Relaxed structures from a DFT study of the etch step (*Si)2(*SiH)SnF + HF(g) + H2O(g) → (*Si)2SnF2 + *SiH2 + H2O(g) (HF breaking the Sn-Si dimer bond, with H2O as the proton's relay; Sn in place of the reacting Si atom) on Si(100)-(2×1), with one H on each dimer atom

They can include metastable forms, forms that only their symmetry keeps from distorting, and reference structures, such as a clean host or a free molecule. Many lattices were held, and may come from another functional. Learned potentials proposed many of the starting structures, and made any amorphous part.

A slab (2 F, 26 H, 1 O, 55 Si and 1 Sn atoms), relaxed in r2SCAN+rVV10 with the first 32 atoms held:
85
Lattice="10.8715 0 0 0 10.8715 0 0 0 25" pbc="T T F"
H 0.806 0.806 6.005
H 6.239 0.804 6
H 1.912 1.912 6.005
H 7.35 1.914 6
H 3.524 3.524 6.005
H 8.957 3.522 6
H 4.63 4.63 6.005
H 10.068 4.632 6
H 0.804 6.239 6
H 6.242 6.242 6.005
H 7.348 7.348 6.005
H 1.914 7.35 6
H 3.522 8.957 6
H 8.959 8.959 6.005
H 4.632 10.068 6
H 10.066 10.066 6.005
Si 0 0 6.928
Si 5.436 0 6.928
Si 2.718 2.718 6.928
Si 8.154 2.718 6.928
Si 0 5.436 6.928
Si 5.436 5.436 6.928
Si 2.718 8.154 6.928
Si 8.154 8.154 6.928
Si 4.077 1.359 8.287
Si 9.513 1.359 8.287
Si 1.359 4.077 8.287
Si 6.795 4.077 8.287
Si 4.077 6.795 8.287
Si 9.513 6.795 8.287
Si 1.359 9.513 8.287
Si 6.795 9.513 8.287
Si 8.128 0.028 9.64
Si 10.854 2.738 9.641
Si 8.166 5.415 9.638
Si 2.699 5.457 9.646
Si 0.031 8.126 9.641
Si 5.416 8.165 9.643
Si 2.741 10.85 9.636
Si 5.452 2.704 9.65
Si 1.369 1.359 10.919
Si 4.074 4.086 10.942
Si 6.786 6.781 10.933
Si 9.516 9.512 10.899
Si 6.791 1.366 11.08
Si 9.503 4.076 11.059
Si 1.369 6.791 11.087
Si 4.077 9.51 11.061
Si 8.16 8.157 12.212
Si 0 10.867 12.217
Si 2.718 2.719 12.252
Si 5.425 5.438 12.286
Si 8.159 2.724 12.477
Si 10.849 5.434 12.454
Si 2.722 8.174 12.479
Si 5.435 10.858 12.46
Si 9.577 1.265 13.704
Si 4.008 1.4 13.718
Si 1.33 3.951 13.694
Si 9.439 6.876 13.7
Si 6.894 9.452 13.697
Si 1.277 9.592 13.715
Si 6.739 4.142 13.758
Si 4.213 6.838 13.751
Si 2.203 0.5 14.941
Si 0.47 2.172 14.933
Si 7.666 5.967 14.943
Si 10.367 8.655 14.933
Si 8.667 10.361 14.922
Si 5.07 3.045 15.001
Si 6.007 7.71 14.969
Sn 3.228 4.909 15.129
H 2.57 0.118 16.335
H 5.521 2.536 16.331
H 0.092 2.564 16.323
H 8.126 5.621 16.321
H 5.639 8.13 16.347
H 10.739 8.274 16.326
H 8.279 10.745 16.313
F 2.452 5.341 16.864
F 5.396 5.467 17.102
H 5.979 4.896 17.617
H 6.864 3.053 18.091
H 7.891 4.194 18.051
O 7.003 3.97 18.355

A slab (2 F, 26 H, 1 O, 55 Si and 1 Sn atoms), relaxed in r2SCAN+rVV10 with the first 32 atoms held:
85
Lattice="10.8715 0 0 0 10.8715 0 0 0 25" pbc="T T F"
H 0.806 0.806 6.005
H 6.239 0.804 6
H 1.912 1.912 6.005
H 7.35 1.914 6
H 3.524 3.524 6.005
H 8.957 3.522 6
H 4.63 4.63 6.005
H 10.068 4.632 6
H 0.804 6.239 6
H 6.242 6.242 6.005
H 7.348 7.348 6.005
H 1.914 7.35 6
H 3.522 8.957 6
H 8.959 8.959 6.005
H 4.632 10.068 6
H 10.066 10.066 6.005
Si 0 0 6.928
Si 5.436 0 6.928
Si 2.718 2.718 6.928
Si 8.154 2.718 6.928
Si 0 5.436 6.928
Si 5.436 5.436 6.928
Si 2.718 8.154 6.928
Si 8.154 8.154 6.928
Si 4.077 1.359 8.287
Si 9.513 1.359 8.287
Si 1.359 4.077 8.287
Si 6.795 4.077 8.287
Si 4.077 6.795 8.287
Si 9.513 6.795 8.287
Si 1.359 9.513 8.287
Si 6.795 9.513 8.287
Si 8.132 0.024 9.641
Si 5.456 2.699 9.65
Si 10.86 2.738 9.643
Si 8.16 5.421 9.635
Si 2.697 5.459 9.646
Si 0.031 8.125 9.646
Si 5.417 8.159 9.642
Si 2.733 10.862 9.634
Si 1.375 1.371 10.94
Si 4.075 4.087 10.934
Si 6.782 6.777 10.947
Si 9.517 9.51 10.907
Si 9.503 4.085 11.043
Si 4.067 9.51 11.037
Si 6.796 1.362 11.081
Si 1.371 6.787 11.097
Si 8.162 8.149 12.224
Si 0.006 10.867 12.225
Si 2.751 2.728 12.276
Si 5.428 5.407 12.295
Si 5.425 10.837 12.434
Si 8.171 2.738 12.458
Si 10.827 5.441 12.46
Si 2.72 8.194 12.475
Si 9.567 1.27 13.69
Si 4.024 1.371 13.709
Si 1.278 3.892 13.684
Si 4.27 6.875 13.717
Si 9.436 6.889 13.733
Si 6.883 9.452 13.687
Si 1.259 9.584 13.74
Si 6.766 4.141 13.757
Si 2.215 0.482 14.946
Si 8.639 10.383 14.899
Si 0.456 2.127 14.963
Si 5.345 2.777 15.031
Si 7.686 5.946 14.982
Si 6.042 7.703 14.99
Si 10.335 8.684 14.968
Sn 2.644 5.495 15.118
F 1.308 6.849 15.608
H 4.362 3.621 15.763
H 6.108 1.997 16.043
H 2.592 0.111 16.34
H 0.085 2.55 16.343
H 8.154 5.59 16.347
H 8.236 10.785 16.279
H 5.622 8.131 16.352
H 10.578 8.445 16.411
F 2.972 5.066 17.007
O 5.649 5.264 17.272
H 4.689 5.192 17.418
H 5.987 5.768 18.018

A slab (2 F, 26 H, 1 O, 55 Si and 1 Sn atoms), relaxed in r2SCAN+rVV10 with the first 32 atoms held:
85
Lattice="10.8715 0 0 0 10.8715 0 0 0 25" pbc="T T F"
H 0.806 0.806 6.005
H 6.239 0.804 6
H 1.912 1.912 6.005
H 7.35 1.914 6
H 3.524 3.524 6.005
H 8.957 3.522 6
H 4.63 4.63 6.005
H 10.068 4.632 6
H 0.804 6.239 6
H 6.242 6.242 6.005
H 7.348 7.348 6.005
H 1.914 7.35 6
H 3.522 8.957 6
H 8.959 8.959 6.005
H 4.632 10.068 6
H 10.066 10.066 6.005
Si 0 0 6.928
Si 5.436 0 6.928
Si 2.718 2.718 6.928
Si 8.154 2.718 6.928
Si 0 5.436 6.928
Si 5.436 5.436 6.928
Si 2.718 8.154 6.928
Si 8.154 8.154 6.928
Si 4.077 1.359 8.287
Si 9.513 1.359 8.287
Si 1.359 4.077 8.287
Si 6.795 4.077 8.287
Si 4.077 6.795 8.287
Si 9.513 6.795 8.287
Si 1.359 9.513 8.287
Si 6.795 9.513 8.287
Si 8.129 0.027 9.641
Si 10.854 2.738 9.642
Si 8.168 5.414 9.637
Si 2.699 5.457 9.645
Si 0.03 8.126 9.641
Si 5.416 8.166 9.643
Si 2.741 10.852 9.635
Si 5.453 2.703 9.651
Si 1.369 1.359 10.921
Si 4.074 4.086 10.941
Si 6.789 6.782 10.931
Si 9.514 9.51 10.901
Si 6.793 1.366 11.083
Si 9.502 4.075 11.06
Si 1.369 6.791 11.085
Si 4.079 9.514 11.061
Si 8.16 8.154 12.217
Si 10.87 10.867 12.218
Si 2.721 2.717 12.255
Si 5.432 5.433 12.28
Si 8.158 2.725 12.481
Si 10.844 5.439 12.454
Si 2.721 8.178 12.472
Si 5.436 10.859 12.464
Si 9.574 1.261 13.707
Si 4.015 1.406 13.726
Si 1.314 3.941 13.691
Si 4.222 6.847 13.732
Si 9.432 6.87 13.708
Si 6.894 9.45 13.701
Si 1.278 9.592 13.714
Si 6.743 4.147 13.762
Si 2.207 0.498 14.941
Si 0.467 2.163 14.941
Si 10.368 8.652 14.93
Si 8.666 10.357 14.926
Si 5.093 3.037 15.022
Si 7.671 5.955 14.969
Si 6.013 7.699 14.969
Sn 3.247 4.893 15.067
H 2.573 0.112 16.335
H 0.095 2.56 16.329
H 8.117 5.599 16.343
H 5.621 8.125 16.34
H 10.746 8.275 16.323
H 8.283 10.738 16.318
H 5.526 2.563 16.363
F 2.463 5.419 16.835
F 5.487 5.404 17.117
H 4.964 5.933 17.76
H 3.189 6.291 18.024
O 3.933 6.683 18.539
H 3.828 6.37 19.443

A slab (2 F, 26 H, 1 O, 55 Si and 1 Sn atoms), relaxed in r2SCAN+rVV10 with the first 32 atoms held:
85
Lattice="10.8715 0 0 0 10.8715 0 0 0 25" pbc="T T F"
H 0.806 0.806 6.005
H 6.239 0.804 6
H 1.912 1.912 6.005
H 7.35 1.914 6
H 3.524 3.524 6.005
H 8.957 3.522 6
H 4.63 4.63 6.005
H 10.068 4.632 6
H 0.804 6.239 6
H 6.242 6.242 6.005
H 7.348 7.348 6.005
H 1.914 7.35 6
H 3.522 8.957 6
H 8.959 8.959 6.005
H 4.632 10.068 6
H 10.066 10.066 6.005
Si 0 0 6.928
Si 5.436 0 6.928
Si 2.718 2.718 6.928
Si 8.154 2.718 6.928
Si 0 5.436 6.928
Si 5.436 5.436 6.928
Si 2.718 8.154 6.928
Si 8.154 8.154 6.928
Si 4.077 1.359 8.287
Si 9.513 1.359 8.287
Si 1.359 4.077 8.287
Si 6.795 4.077 8.287
Si 4.077 6.795 8.287
Si 9.513 6.795 8.287
Si 1.359 9.513 8.287
Si 6.795 9.513 8.287
Si 8.126 0.025 9.64
Si 10.859 2.738 9.643
Si 8.173 5.414 9.636
Si 2.697 5.454 9.645
Si 0.027 8.124 9.641
Si 5.415 8.171 9.642
Si 2.739 10.858 9.637
Si 5.45 2.701 9.651
Si 1.372 1.366 10.932
Si 4.067 4.079 10.942
Si 6.794 6.785 10.921
Si 9.513 9.509 10.901
Si 6.789 1.363 11.082
Si 9.51 4.075 11.061
Si 1.364 6.787 11.085
Si 4.078 9.523 11.06
Si 8.156 8.155 12.22
Si 10.869 10.866 12.215
Si 2.72 2.723 12.283
Si 5.434 5.433 12.255
Si 8.166 2.718 12.466
Si 10.848 5.433 12.471
Si 2.714 8.183 12.455
Si 5.428 10.869 12.479
Si 9.576 1.261 13.701
Si 1.305 3.934 13.735
Si 6.747 4.141 13.726
Si 4.209 6.839 13.692
Si 9.434 6.876 13.715
Si 6.891 9.453 13.707
Si 1.281 9.596 13.706
Si 4.007 1.411 13.763
Si 7.654 5.948 14.94
Si 5.988 7.688 14.939
Si 10.373 8.659 14.929
Si 8.668 10.36 14.926
Si 2.198 0.482 14.969
Si 0.454 2.143 14.971
Si 5.117 3.062 15.022
Sn 3.259 4.908 15.072
H 2.554 0.036 16.342
H 0.026 2.533 16.342
H 8.034 5.581 16.336
H 5.592 8.06 16.328
H 10.751 8.283 16.323
H 8.288 10.744 16.318
H 5.596 2.627 16.361
F 2.756 5.699 16.844
F 2.753 2.675 17.099
H 2.388 3.203 17.846
H 2.149 4.977 18.195
O 1.879 4.237 18.788
H 2.418 4.322 19.581

A slab (2 F, 26 H, 1 O, 55 Si and 1 Sn atoms), relaxed in r2SCAN+rVV10 with the first 32 atoms held:
85
Lattice="10.8715 0 0 0 10.8715 0 0 0 25" pbc="T T F"
H 0.806 0.806 6.005
H 6.239 0.804 6
H 1.912 1.912 6.005
H 7.35 1.914 6
H 3.524 3.524 6.005
H 8.957 3.522 6
H 4.63 4.63 6.005
H 10.068 4.632 6
H 0.804 6.239 6
H 6.242 6.242 6.005
H 7.348 7.348 6.005
H 1.914 7.35 6
H 3.522 8.957 6
H 8.959 8.959 6.005
H 4.632 10.068 6
H 10.066 10.066 6.005
Si 0 0 6.928
Si 5.436 0 6.928
Si 2.718 2.718 6.928
Si 8.154 2.718 6.928
Si 0 5.436 6.928
Si 5.436 5.436 6.928
Si 2.718 8.154 6.928
Si 8.154 8.154 6.928
Si 4.077 1.359 8.287
Si 9.513 1.359 8.287
Si 1.359 4.077 8.287
Si 6.795 4.077 8.287
Si 4.077 6.795 8.287
Si 9.513 6.795 8.287
Si 1.359 9.513 8.287
Si 6.795 9.513 8.287
Si 8.129 0.027 9.641
Si 10.854 2.738 9.642
Si 8.167 5.414 9.639
Si 2.699 5.457 9.646
Si 0.03 8.127 9.641
Si 5.416 8.166 9.643
Si 2.74 10.852 9.636
Si 5.453 2.704 9.65
Si 1.37 1.36 10.921
Si 4.072 4.085 10.941
Si 6.787 6.782 10.933
Si 9.516 9.511 10.902
Si 6.793 1.367 11.082
Si 9.503 4.076 11.062
Si 1.366 6.79 11.086
Si 4.078 9.513 11.061
Si 10.869 -0.001 12.22
Si 8.164 8.152 12.216
Si 2.721 2.717 12.256
Si 5.426 5.433 12.283
Si 8.159 2.726 12.481
Si 10.846 5.437 12.458
Si 2.715 8.181 12.472
Si 5.435 10.861 12.462
Si 9.579 1.269 13.711
Si 4.012 1.402 13.728
Si 1.329 3.95 13.695
Si 4.214 6.852 13.737
Si 9.434 6.871 13.712
Si 6.904 9.461 13.694
Si 1.274 9.596 13.716
Si 6.738 4.144 13.761
Si 2.204 0.5 14.945
Si 0.473 2.174 14.944
Si 6.019 7.706 14.945
Si 10.367 8.654 14.934
Si 8.672 10.365 14.93
Si 5.093 3.031 15.021
Si 7.668 5.951 14.966
Sn 3.26 4.898 15.094
H 2.573 0.113 16.338
H 0.099 2.569 16.332
H 5.631 8.128 16.324
H 10.745 8.277 16.327
H 8.279 10.742 16.319
H 5.532 2.566 16.364
H 8.091 5.606 16.35
F 2.341 5.301 16.846
O 5.246 5.433 17.202
H 5.233 6.317 17.585
H 4.817 4.869 17.872
H 2.863 4.531 18.021
F 3.405 4.051 18.656

A slab (2 F, 26 H, 1 O, 55 Si and 1 Sn atoms), relaxed in r2SCAN+rVV10 with the first 32 atoms held:
85
Lattice="10.8715 0 0 0 10.8715 0 0 0 25" pbc="T T F"
H 0.806 0.806 6.005
H 6.239 0.804 6
H 1.912 1.912 6.005
H 7.35 1.914 6
H 3.524 3.524 6.005
H 8.957 3.522 6
H 4.63 4.63 6.005
H 10.068 4.632 6
H 0.804 6.239 6
H 6.242 6.242 6.005
H 7.348 7.348 6.005
H 1.914 7.35 6
H 3.522 8.957 6
H 8.959 8.959 6.005
H 4.632 10.068 6
H 10.066 10.066 6.005
Si 0 0 6.928
Si 5.436 0 6.928
Si 2.718 2.718 6.928
Si 8.154 2.718 6.928
Si 0 5.436 6.928
Si 5.436 5.436 6.928
Si 2.718 8.154 6.928
Si 8.154 8.154 6.928
Si 4.077 1.359 8.287
Si 9.513 1.359 8.287
Si 1.359 4.077 8.287
Si 6.795 4.077 8.287
Si 4.077 6.795 8.287
Si 9.513 6.795 8.287
Si 1.359 9.513 8.287
Si 6.795 9.513 8.287
Si 8.126 0.025 9.64
Si 10.859 2.738 9.643
Si 8.174 5.413 9.636
Si 2.696 5.454 9.646
Si 0.027 8.124 9.641
Si 5.415 8.172 9.642
Si 2.738 10.859 9.638
Si 5.449 2.702 9.65
Si 1.373 1.369 10.935
Si 4.066 4.079 10.942
Si 6.794 6.785 10.919
Si 9.512 9.509 10.899
Si 6.788 1.364 11.08
Si 9.514 4.077 11.062
Si 1.363 6.786 11.086
Si 4.076 9.522 11.06
Si 8.158 8.154 12.219
Si 10.867 10.865 12.212
Si 2.716 2.73 12.289
Si 5.433 5.437 12.253
Si 8.166 2.719 12.461
Si 10.852 5.432 12.477
Si 2.718 8.178 12.456
Si 5.428 10.867 12.475
Si 9.573 1.261 13.697
Si 6.751 4.147 13.718
Si 4.203 6.825 13.696
Si 9.434 6.876 13.716
Si 6.888 9.451 13.703
Si 1.276 9.587 13.701
Si 4.01 1.413 13.759
Si 1.316 3.945 13.752
Si 2.184 0.488 14.945
Si 7.652 5.952 14.941
Si 5.982 7.687 14.934
Si 10.369 8.66 14.933
Si 8.663 10.361 14.921
Si 0.444 2.15 14.967
Si 5.106 3.083 15.001
Sn 3.246 4.928 15.133
H 2.532 0.031 16.323
H 0.023 2.517 16.345
H 5.619 2.631 16.33
H 8.035 5.585 16.336
H 5.589 8.066 16.324
H 10.75 8.288 16.327
H 8.278 10.749 16.312
F 2.821 5.717 16.865
F 2.677 2.768 17.107
H 3.252 2.186 17.619
H 5.067 1.217 17.958
H 3.883 0.281 18.236
O 4.194 1.184 18.367

A slab (2 F, 24 H, 55 Si and 1 Sn atoms), relaxed in r2SCAN+rVV10 with the first 32 atoms held:
82
Lattice="10.8715 0 0 0 10.8715 0 0 0 25" pbc="T T F"
H 0.806 0.806 6.005
H 6.239 0.804 6
H 1.912 1.912 6.005
H 7.35 1.914 6
H 3.524 3.524 6.005
H 8.957 3.522 6
H 4.63 4.63 6.005
H 10.068 4.632 6
H 0.804 6.239 6
H 6.242 6.242 6.005
H 7.348 7.348 6.005
H 1.914 7.35 6
H 3.522 8.957 6
H 8.959 8.959 6.005
H 4.632 10.068 6
H 10.066 10.066 6.005
Si 0 0 6.928
Si 5.436 0 6.928
Si 2.718 2.718 6.928
Si 8.154 2.718 6.928
Si 0 5.436 6.928
Si 5.436 5.436 6.928
Si 2.718 8.154 6.928
Si 8.154 8.154 6.928
Si 4.077 1.359 8.287
Si 9.513 1.359 8.287
Si 1.359 4.077 8.287
Si 6.795 4.077 8.287
Si 4.077 6.795 8.287
Si 9.513 6.795 8.287
Si 1.359 9.513 8.287
Si 6.795 9.513 8.287
Si 8.132 0.021 9.642
Si 5.456 2.697 9.648
Si 10.864 2.736 9.643
Si 8.162 5.42 9.633
Si 2.693 5.461 9.645
Si 0.028 8.126 9.646
Si 5.417 8.161 9.643
Si 2.734 10.863 9.634
Si 1.378 1.369 10.945
Si 4.07 4.083 10.927
Si 6.784 6.775 10.945
Si 9.515 9.508 10.913
Si 9.508 4.084 11.038
Si 4.069 9.516 11.039
Si 6.794 1.36 11.081
Si 1.366 6.789 11.096
Si 8.158 8.146 12.232
Si 0.006 10.866 12.23
Si 2.751 2.732 12.281
Si 5.422 5.402 12.28
Si 8.179 2.734 12.446
Si 5.42 10.846 12.446
Si 10.827 5.438 12.463
Si 2.716 8.198 12.466
Si 9.567 1.269 13.693
Si 4.021 1.389 13.729
Si 1.281 3.895 13.69
Si 6.764 4.134 13.729
Si 4.259 6.871 13.691
Si 9.44 6.888 13.743
Si 6.884 9.457 13.696
Si 1.263 9.586 13.743
Si 8.645 10.38 14.907
Si 2.212 0.486 14.957
Si 0.453 2.132 14.967
Si 5.449 2.704 15.047
Si 7.669 5.939 14.958
Si 6.023 7.698 14.97
Si 10.342 8.683 14.976
Sn 2.664 5.488 15.122
F 1.328 6.824 15.651
H 6.356 1.798 15.806
H 4.663 3.491 16.035
H 0.078 2.555 16.345
H 5.598 8.072 16.348
H 8.247 10.781 16.288
H 2.586 0.112 16.351
H 8.045 5.563 16.35
H 10.59 8.437 16.416
F 3.148 5.002 16.932
